Relaxed point defects in Zr2AlFe3 (R-3m)

Each is one defect in a periodic cell, named by the atoms that it adds and removes. Nearby atoms may have rearranged, and its site needn't be the most stable one. Unless it was free, the lattice is the bulk crystal's, which may come from another functional.

One Zr vacancy (Al8Fe24Zr15, net moment 0.1 μB), relaxed in r2SCAN:
47
Lattice="5.0371 -8.7245 0 -10.0742 0 0 5.0371 -2.9082 -8.366" pbc="T T T"
Zr 0 -8.679 -7.774
Zr 5.037 -8.725 -7.805
Zr -2.479 -4.385 -7.774
Zr 2.479 -4.385 -7.774
Fe 1.282 -10.892 -6.332
Fe 8.792 -10.892 -6.332
Fe -2.519 -8.722 -6.269
Fe 2.519 -8.722 -6.269
Fe -3.776 -6.545 -6.269
Fe -1.259 -6.543 -6.264
Fe 1.259 -6.543 -6.264
Fe 3.776 -6.545 -6.269
Fe 0 -4.362 -6.264
Fe 5.037 -4.389 -6.332
Fe -1.257 -2.182 -6.269
Fe 1.257 -2.182 -6.269
Zr 0 -8.894 -4.659
Zr 5.037 -8.725 -4.727
Zr -2.665 -4.278 -4.659
Zr 2.665 -4.278 -4.659
Al 2.53 -10.172 -4.171
Al 7.545 -10.172 -4.171
Al 0 -5.816 -4.19
Al 5.037 -5.829 -4.171
Zr -2.499 -7.259 -3.647
Zr 2.499 -7.259 -3.647
Zr 0 -2.931 -3.647
Fe -1.304 -9.406 -2.078
Fe 1.304 -9.406 -2.078
Fe 3.795 -9.442 -2.093
Fe 6.279 -9.442 -2.093
Fe 0 -7.273 -2.087
Fe 5.037 -7.29 -2.093
Fe -3.761 -5.151 -2.078
Fe 3.761 -5.151 -2.078
Fe -1.262 -5.088 -2.087
Fe 1.262 -5.088 -2.087
Fe -2.457 -2.892 -2.078
Fe 2.457 -2.892 -2.078
Zr -5.037 -2.908 -0.904
Zr -2.523 -7.273 -0.543
Zr 2.523 -7.273 -0.543
Zr 0 -2.903 -0.543
Al 5.037 -8.725 -0.006
Al -7.54 -4.353 -0.001
Al -2.534 -4.353 -0.001
Al -5.037 -0.018 -0.001

One Fe vacancy (Al8Fe23Zr16, net moment 0.7 μB), relaxed in r2SCAN:
47
Lattice="5.0371 -8.7245 0 -10.0742 0 0 5.0371 -2.9082 -8.366" pbc="T T T"
Al 2.519 -7.258 -8.361
Al 7.556 -7.273 -8.365
Al -5.037 -2.906 -8.361
Al 0 -2.906 -8.361
Zr -2.519 -4.352 -7.851
Zr 0.005 -8.72 -7.803
Zr 5.032 -8.72 -7.803
Zr 2.519 -4.319 -7.702
Fe 2.519 -8.725 -6.274
Fe 7.556 -8.725 -6.274
Fe -1.255 -6.542 -6.285
Fe 1.261 -6.54 -6.277
Fe 3.777 -6.54 -6.277
Fe 6.292 -6.542 -6.285
Fe 0 -4.362 -6.274
Fe 5.037 -4.362 -6.274
Fe -6.292 -2.183 -6.264
Fe -3.777 -2.184 -6.272
Fe -1.261 -2.184 -6.272
Fe 1.255 -2.183 -6.264
Zr -2.519 -4.406 -4.847
Zr 0.005 -8.729 -4.746
Zr 5.032 -8.729 -4.746
Zr 2.519 -4.373 -4.698
Al -2.519 -10.176 -4.184
Al 0 -5.818 -4.188
Al 5.037 -5.818 -4.188
Al -2.519 -1.466 -4.188
Zr -2.519 -7.253 -3.62
Zr 2.519 -7.291 -3.624
Zr -5.053 -2.909 -3.634
Zr 0.016 -2.909 -3.634
Fe -1.253 -9.448 -2.096
Fe 6.29 -9.448 -2.096
Fe 0 -7.27 -2.091
Fe 5.037 -7.27 -2.091
Fe -6.29 -5.092 -2.087
Fe -3.797 -5.077 -2.083
Fe -1.241 -5.077 -2.083
Fe 1.253 -5.092 -2.087
Fe 2.519 -2.908 -2.091
Fe -3.797 -0.74 -2.1
Fe -1.241 -0.74 -2.1
Zr -2.519 -7.25 -0.559
Zr 2.519 -7.288 -0.563
Zr -5.053 -2.907 -0.549
Zr 0.016 -2.907 -0.549

One Al vacancy (Al7Fe24Zr16), relaxed in r2SCAN:
47
Lattice="5.0371 -8.7245 0 -10.0742 0 0 5.0371 -2.9082 -8.366" pbc="T T T"
Zr 0 -8.757 -7.809
Zr 5.037 -8.725 -7.829
Zr -2.547 -4.346 -7.809
Zr 2.547 -4.346 -7.809
Fe 2.517 -8.73 -6.273
Fe 7.557 -8.73 -6.273
Fe -1.263 -6.545 -6.275
Fe 1.263 -6.545 -6.275
Fe 3.782 -6.54 -6.273
Fe 6.293 -6.54 -6.273
Fe 0 -4.358 -6.275
Fe -5.037 -4.341 -6.291
Fe -6.278 -2.192 -6.291
Fe -3.796 -2.192 -6.291
Fe -1.264 -2.18 -6.273
Fe 1.264 -2.18 -6.273
Zr 0 -8.721 -4.753
Zr 5.037 -8.725 -4.751
Zr -2.516 -4.364 -4.753
Zr 2.516 -4.364 -4.753
Al 0 -5.816 -4.182
Al 5.037 -5.815 -4.183
Al -2.52 -1.455 -4.183
Al 2.52 -1.455 -4.183
Zr -2.515 -7.268 -3.612
Zr 2.515 -7.268 -3.612
Zr -5.037 -2.908 -3.613
Zr 0 -2.912 -3.612
Fe 3.796 -9.441 -2.076
Fe 6.278 -9.441 -2.076
Fe 0 -7.274 -2.09
Fe 5.037 -7.291 -2.076
Fe -6.293 -5.093 -2.093
Fe -3.781 -5.093 -2.093
Fe -1.263 -5.087 -2.09
Fe 1.263 -5.087 -2.09
Fe -7.557 -2.903 -2.093
Fe -2.517 -2.903 -2.093
Fe -6.301 -0.728 -2.093
Fe -3.773 -0.728 -2.093
Zr -2.547 -7.287 -0.557
Zr 2.547 -7.287 -0.557
Zr 0 -2.876 -0.557
Zr -5.037 -2.908 -0.536
Al -2.518 -4.362 0.001
Al 2.518 -4.362 0.001
Al -5.037 0 0.001
